Relaxed point defects in CaTh4As6O24 (P1)

Each is one defect in a periodic cell, named by the atoms that it adds and removes. Nearby atoms may have rearranged, and its site needn't be the most stable one. Unless it was free, the lattice is the bulk crystal's, which may come from another functional.

One O vacancy (As18Ca3O71Th12), relaxed in r2SCAN:
104
Lattice="-1.236 -7.0697 -8.2512 7.1679 0.9763 16.5244 -9.7535 7.5866 16.4813" pbc="T T T"
O -1.699 -4.99 -3.609
O -4.469 -3.97 -0.572
O -0.863 -0.738 0.411
O 0.554 -4.807 1.51
As 1.953 -3.867 1.581
As -0.534 -0.598 2.043
O 0.986 0.122 2.342
O -1.795 0.405 2.571
O -4.367 -2.955 2.713
As -4.535 -1.234 2.752
O -0.394 -2.038 2.898
Ca -1.12 -4.204 3.259
O 2.143 -3.554 3.255
Th -8.034 -1.463 4.345
Th 1.693 -1.488 4.415
O 0.319 -3.246 5.307
O -0.064 -0.523 5.449
O -4.702 1.462 5.468
O 2.487 -4.996 5.649
As -0.615 0.978 5.926
O -2.312 0.964 6.009
O -7.255 -1.267 6.81
O 2.46 -1.286 6.834
O -4.461 -1.078 6.876
O -6.462 1.429 7.334
O 0.163 1.385 7.349
O 3.964 -3.457 7.776
Th -3.975 0.905 7.915
O -2.044 -0.394 8.511
Th -8.113 0.127 8.633
Th 1.592 0.125 8.658
O 0.631 -1.987 8.929
O -5.716 -0.378 9.219
O 3.993 -0.348 9.255
O -5.116 2.299 9.61
O -7.938 2.267 9.711
As 0.685 -3.371 9.85
As -6.529 3.197 9.789
As -1.763 -0.125 10.139
O -2.962 1.035 10.427
O -0.237 0.574 10.495
As -5.882 -0.811 10.874
As 3.818 -0.782 10.896
O 2.124 -0.564 10.96
O 4.227 -2.399 11.078
O -1.709 -1.496 11.118
O 0.887 -3 11.507
Ca -9.554 2.918 11.525
O -6.359 3.516 11.461
O -5.158 0.259 11.907
O 4.564 0.239 11.96
Th -4.174 2.41 12.045
Th 3.046 -4.072 12.137
Th 0.369 -0.961 12.666
O -1.73 2.498 12.856
O -8.529 1.287 12.965
O 1.142 1.295 13.009
O -4.652 4.508 13.327
O 2.554 -2.08 13.357
O -8.163 3.814 13.499
O -1.4 -0.064 13.69
O -5.961 2.117 13.88
As -7.631 2.303 13.972
As 2.054 2.299 14.015
As -1.881 1.46 14.197
O -3.569 1.516 14.328
As 2.677 -1.625 15.012
As -4.52 4.959 14.969
O 1.186 -0.783 15.082
O 3.986 -0.623 15.182
O -1.033 1.835 15.584
O -7.803 1.962 15.626
O 1.924 1.966 15.673
O -4.47 3.654 15.994
Th -5.235 1.446 16.155
Th 4.391 1.397 16.196
O -3.345 0.136 16.788
Th 0.375 0.586 17.002
O -7.913 5.13 17.181
O 2.685 0.13 17.508
O -6.364 2.855 17.89
O 0.513 2.784 18.049
O 3.351 2.792 17.992
As -3.047 0.402 18.411
O -4.238 1.566 18.726
O -1.525 1.102 18.762
O 0.838 -0.082 19.24
O -6.352 6.479 19.169
O -4.23 4.653 19.32
Ca -1.225 3.39 19.74
Th -5.47 2.882 20.35
O -3.046 2.962 21.117
O -0.179 1.806 21.224
O -5.918 4.986 21.6
O 0.347 4.305 21.815
O -2.632 0.405 21.997
As 0.815 2.751 22.201
As -3.182 1.915 22.449
O -4.872 1.95 22.582
As -5.793 5.451 23.245
O -4.512 6.49 23.426
O -2.358 2.351 23.842
O 0.544 5.582 25.436
O -1.748 6.094 27.632
